Relaxed structures from a DFT study of gaseous ZrPhCl3; name: trichloro(phenyl)zirconium

They can include metastable forms and fragments. An ion may have rearranged or come apart. Learned potentials proposed many of the starting structures.

The neutral form of ZrPhCl3 (6 C, 3 Cl, 5 H and 1 Zr atoms, singlet), relaxed in ωB97X-D3(BJ):
15
pbc="F F F"
Zr -2.569 0.546 -0.42
C 0.108 0.489 1.055
C 1.449 0.227 1.337
C 2.231 -0.459 0.405
C 1.675 -0.882 -0.805
C 0.333 -0.619 -1.086
C -0.473 0.072 -0.16
H -0.49 1.03 1.8
H 1.887 0.558 2.284
H 3.283 -0.666 0.623
H 2.291 -1.419 -1.532
H -0.088 -0.957 -2.038
Cl -3.157 -0.182 -2.55
Cl -2.766 2.853 -0.171
Cl -3.713 -0.59 1.258

The cation of ZrPhCl3 (6 C, 3 Cl, 5 H and 1 Zr atoms, charge +1, doublet), relaxed in ωB97X-D3(BJ):
15
pbc="F F F"
Zr -2.207 0.655 -0.384
C -0.055 -0.46 1.388
C 1.214 0.135 1.361
C 1.957 0.148 0.172
C 1.463 -0.415 -1.012
C 0.199 -1.02 -1.027
C -0.537 -0.913 0.157
H -0.639 -0.523 2.312
H 1.628 0.56 2.279
H 2.961 0.582 0.177
H 2.068 -0.414 -1.923
H -0.195 -1.505 -1.926
Cl -3.21 -0.185 -2.254
Cl -1.077 2.603 -0.765
Cl -3.57 0.753 1.443

The anion of ZrPhCl3 (6 C, 3 Cl, 5 H and 1 Zr atoms, charge -1, doublet), relaxed in ωB97X-D3(BJ):
15
pbc="F F F"
Zr -1.351 2.394 -0.15
C -0.251 -0.496 -1.086
C 0.411 -1.725 -1.008
C 1.158 -2.053 0.129
C 1.231 -1.132 1.179
C 0.563 0.094 1.09
C -0.209 0.457 -0.039
H -0.817 -0.269 -1.997
H 0.348 -2.432 -1.843
H 1.68 -3.014 0.194
H 1.817 -1.37 2.074
H 0.649 0.793 1.929
Cl -1.433 2.644 -2.565
Cl -0.123 3.658 1.52
Cl -3.672 2.453 0.573

The neutral form of ZrPhCl2 (6 C, 2 Cl, 5 H and 1 Zr atoms, doublet), relaxed in ωB97X-D3(BJ):
14
pbc="F F F"
Zr -0.852 0.672 2.656
C 0.188 -1.176 0.292
C 0.595 -1.488 -1.007
C 0.63 -0.488 -1.983
C 0.259 0.82 -1.663
C -0.15 1.126 -0.363
C -0.194 0.136 0.642
H 0.169 -1.975 1.043
H 0.886 -2.511 -1.261
H 0.948 -0.731 -3.001
H 0.288 1.601 -2.429
H -0.441 2.159 -0.134
Cl -0.825 -1.055 4.248
Cl -1.502 2.91 2.961

The cation of ZrPhCl2 (6 C, 2 Cl, 5 H and 1 Zr atoms, charge +1, singlet), relaxed in ωB97X-D3(BJ):
14
pbc="F F F"
Zr -0.644 1.259 2.243
C -0.261 -1.37 0.167
C 0.214 -1.543 -1.127
C 0.658 -0.445 -1.887
C 0.635 0.844 -1.365
C 0.154 1.008 -0.06
C -0.293 -0.078 0.712
H -0.604 -2.225 0.755
H 0.246 -2.545 -1.563
H 1.028 -0.606 -2.903
H 0.976 1.698 -1.955
H 0.148 2.071 0.308
Cl 0.625 0.634 4.025
Cl -2.882 1.297 2.651

The anion of ZrPhCl2 (6 C, 2 Cl, 5 H and 1 Zr atoms, charge -1, triplet), relaxed in ωB97X-D3(BJ):
14
pbc="F F F"
Zr 2.707 -0.447 -1.129
C -0.238 -1.172 -0.015
C -1.515 -0.97 0.516
C -1.961 0.323 0.817
C -1.102 1.402 0.576
C 0.173 1.187 0.047
C 0.664 -0.106 -0.274
H 0.07 -2.202 -0.238
H -2.172 -1.829 0.697
H -2.962 0.486 1.232
H -1.432 2.423 0.804
H 0.815 2.062 -0.124
Cl 3.887 1.678 -1.386
Cl 3.065 -2.834 -1.522
